Relaxed crystal structures

HfV2O5 (R-3m), relaxed in r2SCAN+U:
{"group": "R-3m", "cell": {"a": 3.161, "c": 31.708}, "sites": [["Hf", "3a", 0, 0, 0], ["V", "6c", 0, 0, 0.2086], ["O", "3b", 0, 0, 0.5], ["O", "6c", 0, 0, 0.1034], ["O", "6c", 0, 0, 0.3023]]}

HfV2O5 (Cmcm), relaxed in r2SCAN+U:
{"group": "Cmcm", "cell": {"a": 3.797, "b": 10.043, "c": 10.311}, "sites": [["Hf", "4c", 0, 0.1929, 0.25], ["V", "8f", 0, 0.1361, 0.5543], ["O", "4c", 0, 0.7694, 0.25], ["O", "8f", 0, 0.0462, 0.1165], ["O", "8f", 0, 0.3067, 0.0691]]}

HfV2O5 (C2/c), relaxed in r2SCAN+U:
{"group": "C2/c", "cell": {"a": 10.213, "b": 5.292, "c": 7.207, "beta": 111.47}, "sites": [["Hf", "4a", 0, 0, 0], ["V", "8f", 0.129, 0.5022, 0.2174], ["O", "8f", 0.0781, 0.3467, 0.9409], ["O", "8f", 0.3063, 0.348, 0.3338], ["O", "4e", 0, 0.1974, 0.25]]}

HfV2O5 (P21/c), relaxed in r2SCAN+U:
{"group": "P2_1/c", "cell": {"a": 12.52, "b": 5.112, "c": 5.382, "beta": 97.08}, "sites": [["Hf", "4e", 0.4078, 0.0304, 0.7066], ["V", "4e", 0.0907, 0.0017, 0.6989], ["V", "4e", 0.2049, -0.0128, 0.2956], ["O", "4e", 0.0591, 0.8389, 0.3431], ["O", "4e", 0.1423, 0.2934, 0.4885], ["O", "4e", 0.2522, 0.8483, 0.6615], ["O", "4e", 0.3393, 0.155, 0.3426], ["O", "4e", 0.4744, 0.7582, 0.9703]]}

HfV2O5 (P21/c), relaxed in r2SCAN+U:
{"group": "P2_1/c", "cell": {"a": 25.149, "b": 5.091, "c": 5.391, "beta": 97.22}, "sites": [["Hf", "4e", 0.3527, 0.5336, 0.2235], ["Hf", "4e", 0.4443, 0.4635, 0.8024], ["V", "4e", 0.0437, 0.0012, 0.7019], ["V", "4e", 0.1039, -0.0033, 0.308], ["V", "4e", 0.1937, 0.5025, 0.2131], ["V", "4e", 0.2511, 0.4859, 0.8124], ["O", "4e", 0.0276, 0.842, 0.3434], ["O", "4e", 0.0754, 0.2983, 0.515], ["O", "4e", 0.1186, 0.8474, 0.6643], ["O", "4e", 0.1783, 0.3407, 0.8598], ["O", "4e", 0.2198, 0.7969, 0.0049], ["O", "4e", 0.2747, 0.3484, 0.1763], ["O", "4e", 0.3182, 0.6534, 0.8593], ["O", "4e", 0.3872, 0.2626, 0.4912], ["O", "4e", 0.4107, 0.7495, 0.5477], ["O", "4e", 0.4863, 0.3201, 0.1459]]}

HfV2O5 (Cc), relaxed in r2SCAN+U:
{"group": "Cc", "cell": {"a": 10.478, "b": 5.19, "c": 7.154, "beta": 112.02}, "sites": [["Hf", "4a", 0.137, 0.498, 0.217], ["V", "4a", 0.8723, 0.5013, 0.7695], ["V", "4a", 0.0001, -0.004, -0.0114], ["O", "4a", 0.078, 0.3428, 0.933], ["O", "4a", 0.9197, 0.65, 0.0434], ["O", "4a", 0.32, 0.347, 0.3397], ["O", "4a", 0.6895, 0.6502, 0.6437], ["O", "4a", 1.0042, 0.1864, 0.2408]]}

HfV2O5 (Cc), relaxed in r2SCAN+U:
{"group": "Cc", "cell": {"a": 62.987, "b": 5.055, "c": 5.423, "beta": 95.17}, "sites": [["Hf", "4a", 0.14, 0.2826, 0.165], ["Hf", "4a", 0.1766, 0.2139, 0.7308], ["Hf", "4a", 0.221, 0.287, 0.0976], ["Hf", "4a", 0.2578, 0.2187, 0.6386], ["Hf", "4a", 0.3012, 0.255, 0.3498], ["V", "4a", 0.0172, 0.7476, 0.6961], ["V", "4a", 0.0409, 0.7476, 0.2922], ["V", "4a", 0.0768, 0.2526, 0.1808], ["V", "4a", 0.0996, 0.2366, 0.7719], ["V", "4a", 0.3402, 0.2449, 0.7414], ["V", "4a", 0.3637, 0.2534, 0.3351], ["V", "4a", 0.3992, 0.7541, 0.2244], ["V", "4a", 0.4232, 0.7482, 0.8216], ["V", "4a", 0.4579, 0.7515, 0.2086], ["V", "4a", 0.482, 0.749, 0.8058], ["O", "4a", 0.011, 0.5925, 0.3426], ["O", "4a", 0.0295, 0.0502, 0.5034], ["O", "4a", 0.047, 0.5974, 0.6453], ["O", "4a", 0.0707, 0.0903, 0.8316], ["O", "4a", 0.0872, 0.5485, 0.9691], ["O", "4a", 0.109, 0.0972, 0.1295], ["O", "4a", 0.1264, 0.4042, 0.8088], ["O", "4a", 0.154, 0.0139, 0.4274], ["O", "4a", 0.1633, 0.5027, 0.4854], ["O", "4a", 0.1937, 0.0638, 0.0625], ["O", "4a", 0.2039, 0.4369, 0.7743], ["O", "4a", 0.2351, 0.0063, 0.3678], ["O", "4a", 0.2437, 0.4981, 0.8745], ["O", "4a", 0.275, 0.0229, 0.3836], ["O", "4a", 0.2854, 0.4642, 0.6244], ["O", "4a", 0.3138, 0.0608, 0.6758], ["O", "4a", 0.332, 0.4201, 0.3929], ["O", "4a", 0.3535, 0.9504, 0.5432], ["O", "4a", 0.3695, 0.4038, 0.6865], ["O", "4a", 0.3935, 0.9014, 0.8709], ["O", "4a", 0.4106, 0.4498, 0.0134], ["O", "4a", 0.4296, 0.908, 0.1756], ["O", "4a", 0.4517, 0.5914, 0.8549], ["O", "4a", 0.4704, 0.0497, 0.0166], ["O", "4a", 0.4882, 0.5975, 0.1601]]}

HfV2O5 (Cmc21), relaxed in r2SCAN+U:
{"group": "Cmc2_1", "cell": {"a": 3.845, "b": 10.095, "c": 10.178}, "sites": [["V", "4a", 0, 0.185, 0.25], ["Hf", "4a", 0, 0.136, 0.5625], ["V", "4a", 0, 0.1402, 0.934], ["O", "4a", 0, 0.7578, 0.2483], ["O", "4a", 0, 0.0543, 0.1115], ["O", "4a", 0, 0.0435, 0.3803], ["O", "4a", 0, 0.3065, 0.0731], ["O", "4a", 0, 0.3021, 0.4249]]}

HfV2O5 (Cmcm), relaxed in r2SCAN+U+rVV10:
{"group": "Cmcm", "cell": {"a": 3.79, "b": 10.009, "c": 10.285}, "sites": [["Hf", "4c", 0, 0.1935, 0.25], ["V", "8f", 0, 0.1361, 0.5546], ["O", "4c", 0, 0.7703, 0.25], ["O", "8f", 0, 0.0461, 0.1168], ["O", "8f", 0, 0.3072, 0.0687]]}

HfV2O5 (P21/c), relaxed in r2SCAN+U+rVV10:
{"group": "P2_1/c", "cell": {"a": 25.076, "b": 5.084, "c": 5.37, "beta": 97.23}, "sites": [["Hf", "4e", 0.3528, 0.5337, 0.2241], ["Hf", "4e", 0.4442, 0.4633, 0.8022], ["V", "4e", 0.0437, 0.0012, 0.7019], ["V", "4e", 0.1039, -0.0034, 0.3079], ["V", "4e", 0.1938, 0.5023, 0.2131], ["V", "4e", 0.2512, 0.4856, 0.8121], ["O", "4e", 0.0276, 0.8419, 0.3429], ["O", "4e", 0.0755, 0.2983, 0.5146], ["O", "4e", 0.1187, 0.8476, 0.6649], ["O", "4e", 0.1782, 0.3406, 0.8596], ["O", "4e", 0.22, 0.7968, 0.0048], ["O", "4e", 0.2748, 0.3495, 0.1776], ["O", "4e", 0.3185, 0.651, 0.8572], ["O", "4e", 0.3872, 0.2627, 0.493], ["O", "4e", 0.4108, 0.7483, 0.5452], ["O", "4e", 0.486, 0.3232, 0.1488]]}

HfV2O5 (P21/c), relaxed in r2SCAN+U:
{"group": "P2_1/c", "cell": {"a": 24.99, "b": 5.011, "c": 5.627, "beta": 90.31}, "sites": [["Hf", "4e", 0.0533, 0.0003, 0.1602], ["Hf", "4e", 0.1594, 0.5018, 0.9844], ["V", "4e", 0.2577, -0.0065, 0.8245], ["V", "4e", 0.3112, 0.5024, 0.8925], ["V", "4e", 0.4008, 0.0032, 0.751], ["V", "4e", 0.4552, 0.496, 0.8197], ["O", "4e", 0.0218, 0.184, 0.8581], ["O", "4e", 0.0842, 0.6812, 0.9642], ["O", "4e", 0.129, 0.1796, 0.1769], ["O", "4e", 0.187, 0.6659, 0.2971], ["O", "4e", 0.2383, 0.1529, 0.4852], ["O", "4e", 0.2853, 0.679, 0.6085], ["O", "4e", 0.3281, 0.1515, 0.7271], ["O", "4e", 0.384, 0.6494, 0.913], ["O", "4e", 0.428, 0.1778, 0.0354], ["O", "4e", 0.472, 0.6502, 0.1572]]}

HfV2O5 (P21/c), relaxed in r2SCAN+U+rVV10:
{"group": "P2_1/c", "cell": {"a": 24.934, "b": 4.996, "c": 5.613, "beta": 90.23}, "sites": [["Hf", "4e", 0.0533, 0.0003, 0.1604], ["Hf", "4e", 0.1594, 0.5017, 0.9848], ["V", "4e", 0.2577, -0.0062, 0.8249], ["V", "4e", 0.3112, 0.5026, 0.8928], ["V", "4e", 0.4008, 0.0032, 0.7512], ["V", "4e", 0.4552, 0.496, 0.8198], ["O", "4e", 0.022, 0.1828, 0.8571], ["O", "4e", 0.084, 0.6798, 0.9658], ["O", "4e", 0.1292, 0.1783, 0.1761], ["O", "4e", 0.1869, 0.6651, 0.2985], ["O", "4e", 0.2383, 0.1531, 0.4861], ["O", "4e", 0.2853, 0.6788, 0.6088], ["O", "4e", 0.3282, 0.1522, 0.727], ["O", "4e", 0.3839, 0.6501, 0.9135], ["O", "4e", 0.428, 0.1777, 0.0355], ["O", "4e", 0.4721, 0.6508, 0.1568]]}
